Relaxed structures: F-43m InP(110) on P42/mnm RuIn3(101)

3 cells of InP(110) on 1 of RuIn3(101), with [1-1-2] along [010]; the film is strained by −0.9% and −2.8% in the plane and +1.6% along its normal. The learned potential PET-MAD placed the film on the substrate, for up to three pairs of terminations. DFT then relaxed up to 6 Å on each side of the interface, with the rest of the substrate held and the rest of the film rigid, and the same atoms of each slab alone.

The interface (93 In, 33 P and 20 Ru atoms), relaxed in r2SCAN+rVV10:
146
Lattice="7.0078 0 0 0 10.1042 0 0 0 60.48" pbc="T T F"
In 3.627 2.985 6.526
In 6.034 0.995 6.758
In 4.432 6.129 6.837
Ru 2.442 4.935 8.127
Ru 1.068 0.02 8.193
In 2.286 7.779 8.341
In 1.055 2.72 8.364
In 6.978 5.747 8.53
In 3.545 0.642 8.692
In 5.998 8.731 9.114
In 4.604 3.759 9.363
Ru 5.908 1.491 9.641
Ru 4.612 6.532 9.6
In 1.095 0.244 10.809
In 2.352 5.332 10.768
In 0.009 3.194 11.321
In 3.521 8.262 11.268
In 4.592 1.061 11.85
In 5.92 6.113 11.85
Ru 1.091 4.87 13.042
Ru 2.413 9.923 13.042
In 2.416 2.571 13.418
In 1.088 7.623 13.418
In 0 0.575 13.828
In 3.504 5.627 13.828
In 5.92 3.632 14.238
In 4.592 8.684 14.238
Ru 4.595 1.332 14.614
Ru 5.917 6.384 14.614
In 2.416 0.089 15.807
In 1.088 5.141 15.807
In 3.504 3.005 16.352
In 0 8.057 16.352
In 5.92 0.869 16.898
In 4.592 5.921 16.898
Ru 2.413 4.679 18.09
Ru 1.091 9.731 18.09
In 1.088 2.379 18.466
In 2.416 7.431 18.466
In 3.504 0.383 18.876
In 0 5.435 18.876
In 4.592 3.44 19.287
In 5.92 8.492 19.287
Ru 5.917 1.14 19.662
Ru 4.595 6.192 19.662
In 2.416 4.95 20.855
In 1.088 10.002 20.855
In 0 2.814 21.401
In 3.504 7.866 21.401
In 4.592 0.678 21.946
In 5.92 5.73 21.946
Ru 1.091 4.487 23.139
Ru 2.413 9.539 23.139
In 2.416 2.187 23.514
In 1.088 7.239 23.514
In 0 0.192 23.925
In 3.504 5.244 23.925
In 5.92 3.248 24.335
In 4.592 8.3 24.335
Ru 4.595 0.948 24.711
Ru 5.917 6 24.711
In 1.075 4.763 25.902
In 2.425 9.827 25.893
In 3.498 2.642 26.44
In 0.042 7.67 26.41
In 5.924 0.496 26.977
In 4.637 5.532 27.022
Ru 2.393 4.324 28.159
Ru 1.109 9.349 28.16
In 1.05 2.03 28.595
In 2.454 7.066 28.594
In 3.499 10.033 28.967
In 0.015 5.032 29.068
In 5.942 8.072 29.236
In 4.356 3.015 29.419
Ru 5.863 0.669 29.725
Ru 4.647 5.87 29.791
In 1.062 9.758 30.812
In 2.465 5.002 30.932
In 6.357 2.431 31.456
P 4.945 6.825 31.988
In 5.041 9.509 32.118
In 0.389 6.198 32.514
P 2.623 0.145 32.69
In 2.723 2.711 32.727
P 0.377 3.681 33.226
In 3.936 6.14 34.416
P 5.996 10.102 34.586
P 1.51 6.924 34.712
P 3.832 3.587 34.812
In 1.421 9.44 34.802
In 6.068 2.483 35.011
P 4.923 6.825 36.738
In 0.326 6.069 36.8
In 4.984 9.346 36.816
P 2.621 0.165 36.861
In 2.64 2.691 36.859
P 0.29 3.529 36.929
P 6.115 0.131 38.954
In 6.152 2.661 38.954
P 3.779 3.499 38.954
In 3.816 6.029 38.954
P 1.443 6.867 38.954
In 1.48 9.397 38.954
P 2.611 0.131 41.068
In 2.648 2.661 41.069
P 0.275 3.499 41.068
In 0.312 6.029 41.069
P 4.947 6.867 41.068
In 4.984 9.397 41.069
P 6.115 0.131 43.183
In 6.152 2.661 43.183
P 3.779 3.499 43.183
In 3.816 6.029 43.183
P 1.443 6.867 43.183
In 1.48 9.397 43.183
P 2.611 0.131 45.297
In 2.648 2.661 45.297
P 0.275 3.499 45.297
In 0.312 6.029 45.297
P 4.947 6.867 45.297
In 4.984 9.397 45.297
P 6.115 0.131 47.411
In 6.152 2.661 47.412
P 3.779 3.499 47.411
In 3.816 6.029 47.412
P 1.443 6.867 47.411
In 1.48 9.397 47.412
P 2.587 0.112 49.548
In 2.632 2.644 49.489
P 0.251 3.48 49.548
In 0.296 6.012 49.489
P 4.923 6.848 49.548
In 4.968 9.38 49.489
P 6.109 0.127 51.606
P 3.773 3.495 51.606
P 1.437 6.863 51.606
In 6.144 2.656 51.717
In 3.808 6.024 51.717
In 1.472 9.393 51.717
In 2.311 2.411 53.32
In 6.982 5.779 53.32
In 4.646 9.147 53.32
P 2.453 0.012 53.987
P 0.117 3.38 53.987
P 4.789 6.748 53.987

The strained slab of F-43m InP(110) alone (33 In and 33 P atoms), relaxed in r2SCAN+rVV10:
66
Lattice="7.0078 0 0 0 10.1042 0 0 0 35.84" pbc="T T F"
P 2.443 0 7.105
P 0.107 3.369 7.105
P 4.778 6.737 7.105
In 2.308 2.403 7.773
In 6.98 5.772 7.772
In 4.644 9.14 7.772
In 6.154 2.653 9.371
In 3.817 6.021 9.37
In 1.482 9.39 9.37
P 6.11 0.12 9.495
P 3.774 3.488 9.495
P 1.438 6.856 9.495
P 2.581 0.102 11.55
P 0.245 3.471 11.55
P 4.917 6.839 11.55
In 2.629 2.637 11.608
In 0.293 6.005 11.608
In 4.965 9.373 11.608
P 6.11 0.124 13.691
In 6.147 2.654 13.692
P 3.774 3.492 13.691
In 3.811 6.022 13.692
P 1.438 6.86 13.691
In 1.475 9.39 13.692
P 2.606 0.124 15.806
In 2.643 2.654 15.806
P 0.27 3.492 15.806
In 0.307 6.022 15.806
P 4.942 6.86 15.806
In 4.979 9.39 15.806
P 6.11 0.124 17.92
In 6.147 2.654 17.92
P 3.774 3.492 17.92
In 3.811 6.022 17.92
P 1.438 6.86 17.92
In 1.475 9.39 17.92
P 2.606 0.124 20.034
In 2.643 2.654 20.035
P 0.27 3.492 20.034
In 0.307 6.022 20.035
P 4.942 6.86 20.034
In 4.979 9.39 20.035
P 6.11 0.124 22.149
In 6.147 2.654 22.149
P 3.774 3.492 22.149
In 3.811 6.022 22.149
P 1.438 6.86 22.149
In 1.475 9.39 22.149
In 2.627 2.637 24.227
In 0.291 6.005 24.227
In 4.963 9.373 24.227
P 2.582 0.105 24.286
P 0.246 3.473 24.286
P 4.918 6.841 24.286
P 6.104 0.119 26.344
P 3.768 3.488 26.344
P 1.432 6.856 26.344
In 6.139 2.649 26.455
In 3.803 6.017 26.455
In 1.467 9.386 26.455
In 2.306 2.404 28.057
In 6.978 5.772 28.057
In 4.642 9.14 28.057
P 2.448 0.005 28.724
P 0.112 3.373 28.724
P 4.784 6.741 28.724

The interface (93 In, 33 P and 20 Ru atoms), relaxed in r2SCAN+rVV10:
146
Lattice="7.0078 0 0 0 10.1042 0 0 0 61.44" pbc="T T F"
In 3.357 6.282 6.966
In 4.979 9.198 7.168
In 5.728 3.962 7.344
Ru 4.493 1.638 7.686
Ru 5.852 6.692 7.658
In 1.038 5.576 8.702
In 2.539 0.407 8.806
In 3.231 3.423 9.078
In 0.18 8.453 9.114
In 5.95 1.221 9.729
In 4.596 6.292 9.855
Ru 2.381 5.044 11.002
Ru 1.103 10.091 10.978
In 1.066 2.76 11.349
In 2.394 7.805 11.366
In 3.517 0.776 11.778
In 6.991 5.804 11.775
In 4.562 3.777 12.12
In 5.931 8.844 12.14
Ru 5.917 1.524 12.542
Ru 4.595 6.576 12.542
In 1.088 0.281 13.735
In 2.416 5.333 13.735
In 0 3.197 14.28
In 3.504 8.249 14.28
In 4.592 1.061 14.826
In 5.92 6.113 14.826
Ru 1.091 4.87 16.019
Ru 2.413 9.923 16.019
In 2.416 2.571 16.394
In 1.088 7.623 16.394
In 0 0.575 16.805
In 3.504 5.627 16.805
In 5.92 3.632 17.215
In 4.592 8.684 17.215
Ru 4.595 1.332 17.591
Ru 5.917 6.384 17.591
In 2.416 0.089 18.783
In 1.088 5.141 18.783
In 3.504 3.005 19.329
In 0 8.057 19.329
In 5.92 0.869 19.875
In 4.592 5.921 19.875
Ru 2.413 4.679 21.067
Ru 1.091 9.731 21.067
In 1.088 2.379 21.443
In 2.416 7.431 21.443
In 3.504 0.383 21.853
In 0 5.435 21.853
In 4.592 3.44 22.264
In 5.92 8.492 22.264
Ru 5.917 1.14 22.639
Ru 4.595 6.192 22.639
In 2.416 4.95 23.832
In 1.088 10.002 23.832
In 0 2.814 24.377
In 3.504 7.866 24.377
In 4.592 0.678 24.923
In 5.92 5.73 24.923
Ru 1.091 4.487 26.116
Ru 2.413 9.539 26.116
In 2.393 2.167 26.483
In 1.101 7.243 26.527
In 3.521 5.231 26.802
In 7.006 0.151 26.883
In 5.931 3.223 27.265
In 4.503 8.278 27.407
Ru 5.943 5.964 27.65
Ru 4.603 0.966 27.706
In 1.099 4.707 28.832
In 2.406 9.896 28.976
In 3.549 2.701 29.372
In 6.815 7.621 29.469
In 4.535 5.448 29.826
In 5.929 0.463 29.903
In 2.671 7.413 30.644
Ru 2.406 4.428 31.123
Ru 0.797 9.324 31.227
In 1.902 1.715 31.578
In 6.908 5.193 31.775
P 6.341 7.822 32.508
P 4.257 1.499 33.012
In 4.501 4.028 32.979
In 6.604 0.579 33.169
P 2.169 5.263 33.282
In 1.89 7.889 33.358
In 5.56 7.62 35.013
P 5.483 5.071 35.14
P 0.774 1.682 35.196
In 0.869 4.231 35.235
In 3.204 0.963 35.263
P 3.199 8.543 35.369
In 6.701 0.871 37.347
In 4.379 4.301 37.316
P 1.987 5.097 37.345
P 6.614 8.439 37.255
P 4.344 1.779 37.364
In 1.988 7.626 37.383
In 3.195 0.905 39.449
P 0.822 1.743 39.449
In 0.859 4.273 39.449
P 5.494 5.111 39.449
In 5.531 7.641 39.449
P 3.158 8.479 39.449
In 6.699 0.905 41.563
P 4.326 1.743 41.563
In 4.363 4.273 41.563
P 1.99 5.111 41.563
In 2.027 7.641 41.563
P 6.662 8.479 41.563
In 3.195 0.905 43.678
P 0.822 1.743 43.677
In 0.859 4.273 43.678
P 5.494 5.111 43.677
In 5.531 7.641 43.678
P 3.158 8.479 43.677
In 6.699 0.905 45.792
P 4.326 1.743 45.792
In 4.363 4.273 45.792
P 1.99 5.111 45.792
In 2.027 7.641 45.792
P 6.662 8.479 45.792
In 3.195 0.905 47.906
P 0.822 1.743 47.906
In 0.859 4.273 47.906
P 5.494 5.111 47.906
In 5.531 7.641 47.906
P 3.158 8.479 47.906
In 6.682 0.888 49.984
P 4.301 1.724 50.043
In 4.346 4.256 49.984
P 1.965 5.091 50.043
In 2.01 7.624 49.984
P 6.637 8.46 50.043
P 0.816 1.738 52.101
P 5.488 5.106 52.101
P 3.152 8.475 52.101
In 3.187 0.9 52.212
In 0.851 4.268 52.212
In 5.523 7.636 52.212
In 6.361 0.654 53.814
In 4.025 4.023 53.814
In 1.689 7.391 53.814
P 4.167 1.624 54.481
P 1.831 4.992 54.481
P 6.503 8.36 54.481

The interface (93 In, 33 P and 20 Ru atoms), relaxed in r2SCAN+rVV10:
146
Lattice="7.0078 0 0 0 10.1042 0 0 0 61.44" pbc="T T F"
In 0.521 5.521 6.733
In 3.331 3.024 6.905
In 4.677 5.917 7.51
Ru 2.346 5.065 8.593
Ru 1.107 0.075 8.871
In 0.914 2.752 8.885
In 2.379 7.863 8.908
In 3.615 0.75 9.089
In 0.014 5.859 9.636
In 5.93 8.829 9.668
In 4.563 3.729 9.851
Ru 5.925 1.487 10.221
Ru 4.558 6.549 10.209
In 1.149 0.253 11.413
In 2.434 5.311 11.4
In 7.007 3.179 11.927
In 3.513 8.288 11.873
In 4.592 1.061 12.462
In 5.92 6.113 12.462
Ru 1.091 4.87 13.654
Ru 2.413 9.923 13.654
In 2.416 2.571 14.03
In 1.088 7.623 14.03
In 0 0.575 14.44
In 3.504 5.627 14.44
In 5.92 3.632 14.851
In 4.592 8.684 14.851
Ru 4.595 1.332 15.226
Ru 5.917 6.384 15.226
In 2.416 0.089 16.419
In 1.088 5.141 16.419
In 3.504 3.005 16.965
In 0 8.057 16.965
In 5.92 0.869 17.51
In 4.592 5.921 17.51
Ru 2.413 4.679 18.703
Ru 1.091 9.731 18.703
In 1.088 2.379 19.078
In 2.416 7.431 19.078
In 3.504 0.383 19.489
In 0 5.435 19.489
In 4.592 3.44 19.899
In 5.92 8.492 19.899
Ru 5.917 1.14 20.275
Ru 4.595 6.192 20.275
In 2.416 4.95 21.467
In 1.088 10.002 21.467
In 0 2.814 22.013
In 3.504 7.866 22.013
In 4.592 0.678 22.559
In 5.92 5.73 22.559
Ru 1.091 4.487 23.751
Ru 2.413 9.539 23.751
In 2.416 2.187 24.127
In 1.088 7.239 24.127
In 0 0.192 24.537
In 3.504 5.244 24.537
In 5.92 3.248 24.948
In 4.592 8.3 24.948
Ru 4.595 0.948 25.323
Ru 5.917 6 25.323
In 1.08 4.75 26.5
In 2.438 9.804 26.543
In 3.513 2.608 27.07
In 0.045 7.665 27.083
In 5.947 0.444 27.562
In 4.553 5.572 27.578
Ru 2.422 4.321 28.759
Ru 1.135 9.359 28.826
In 1.038 2.066 29.167
In 2.384 7.099 29.343
In 6.994 5.082 29.52
In 3.525 10.07 29.691
In 4.768 2.981 29.954
In 5.912 8.057 30.082
Ru 5.96 0.66 30.242
Ru 4.502 5.778 30.316
In 2.495 4.225 31.426
In 1.094 9.921 31.55
In 5.828 5.362 32.455
In 5.285 0.597 32.829
In 3.295 7.064 32.789
P 2.952 9.611 33.272
P 0.916 6.234 33.547
P 5.715 3.044 33.579
In 1.192 3.616 33.765
P 6.456 9.793 35.248
P 4.273 6.35 35.292
In 1.912 0.219 35.516
In 6.641 7.272 35.516
In 4.521 3.837 35.643
P 2.253 2.734 35.791
In 5.538 0.366 37.542
In 3.225 7.089 37.548
In 0.902 3.796 37.641
P 0.811 6.326 37.58
P 3.151 9.606 37.612
P 5.583 2.9 37.706
In 2.038 0.39 39.723
P 2.001 2.92 39.723
In 4.374 3.758 39.723
P 4.337 6.288 39.723
In 6.71 7.126 39.723
P 6.673 9.656 39.723
In 5.542 0.39 41.837
P 5.505 2.92 41.837
In 0.87 3.758 41.837
P 0.833 6.288 41.837
In 3.206 7.126 41.837
P 3.169 9.656 41.837
In 2.038 0.39 43.952
P 2.001 2.92 43.951
In 4.374 3.758 43.952
P 4.337 6.288 43.951
In 6.71 7.126 43.952
P 6.673 9.656 43.951
In 5.542 0.39 46.066
P 5.505 2.92 46.066
In 0.87 3.758 46.066
P 0.833 6.288 46.066
In 3.206 7.126 46.066
P 3.169 9.656 46.066
In 2.038 0.39 48.18
P 2.001 2.92 48.18
In 4.374 3.758 48.18
P 4.337 6.288 48.18
In 6.71 7.126 48.18
P 6.673 9.656 48.18
In 5.525 0.407 50.258
P 5.48 2.94 50.317
In 0.853 3.775 50.258
P 0.808 6.308 50.317
In 3.189 7.143 50.258
P 3.144 9.676 50.317
P 1.995 2.925 52.375
P 4.331 6.293 52.375
P 6.667 9.661 52.375
In 2.03 0.395 52.486
In 4.366 3.763 52.486
In 6.702 7.131 52.486
In 5.204 0.641 54.088
In 0.532 4.009 54.088
In 2.868 7.377 54.088
P 5.346 3.039 54.755
P 0.674 6.408 54.755
P 3.01 9.776 54.755
